Relaxed crystal structures

KCu2PS4 (Pmn21), relaxed in r2SCAN:
{"group": "Pmn2_1", "cell": {"a": 7.305, "b": 8.447, "c": 6.053}, "sites": [["K", "2a", 0, 0.4277, 0.84], ["Cu", "4b", 0.2624, 0.158, 0.5274], ["P", "2a", 0, 0.819, 0.5631], ["S", "2a", 0, 0.0568, 0.6503], ["S", "2a", 0, 0.7639, 0.2247], ["S", "4b", 0.2368, 0.7287, 0.6902]]}

CsCu2PS4 (Pmn21), relaxed in r2SCAN:
{"group": "Pmn2_1", "cell": {"a": 7.075, "b": 9.456, "c": 5.978}, "sites": [["Cs", "2a", 0, 0.4161, 0.8], ["Cu", "4b", 0.2632, 0.1366, 0.5728], ["P", "2a", 0, 0.8231, 0.6148], ["S", "2a", 0, 0.0362, 0.7023], ["S", "2a", 0, 0.774, 0.2732], ["S", "4b", 0.2465, 0.745, 0.7417]]}

LiCu2PS4 (Pmn21), relaxed in r2SCAN:
{"group": "Pmn2_1", "cell": {"a": 7.902, "b": 6.291, "c": 6.105}, "sites": [["Li", "2a", 0, 0.1653, 0.01], ["Cu", "4b", 0.2164, 0.3288, 0.4583], ["P", "2a", 0, 0.8197, 0.6695], ["S", "2a", 0, 0.1445, 0.5948], ["S", "2a", 0, 0.7873, 0.0077], ["S", "4b", 0.2182, 0.6717, 0.5636]]}

Cu2AsPS4 (Pmn21), relaxed in r2SCAN:
{"group": "Pmn2_1", "cell": {"a": 6.972, "b": 8.646, "c": 5.912}, "sites": [["As", "2a", 0, 0.2046, 0.025], ["Cu", "4b", 0.2539, 0.3768, 0.5319], ["P", "2a", 0, 0.7795, 0.5313], ["S", "2a", 0, 0.2369, 0.6632], ["S", "2a", 0, 0.7627, 0.1853], ["S", "4b", 0.2416, 0.6244, 0.6516]]}
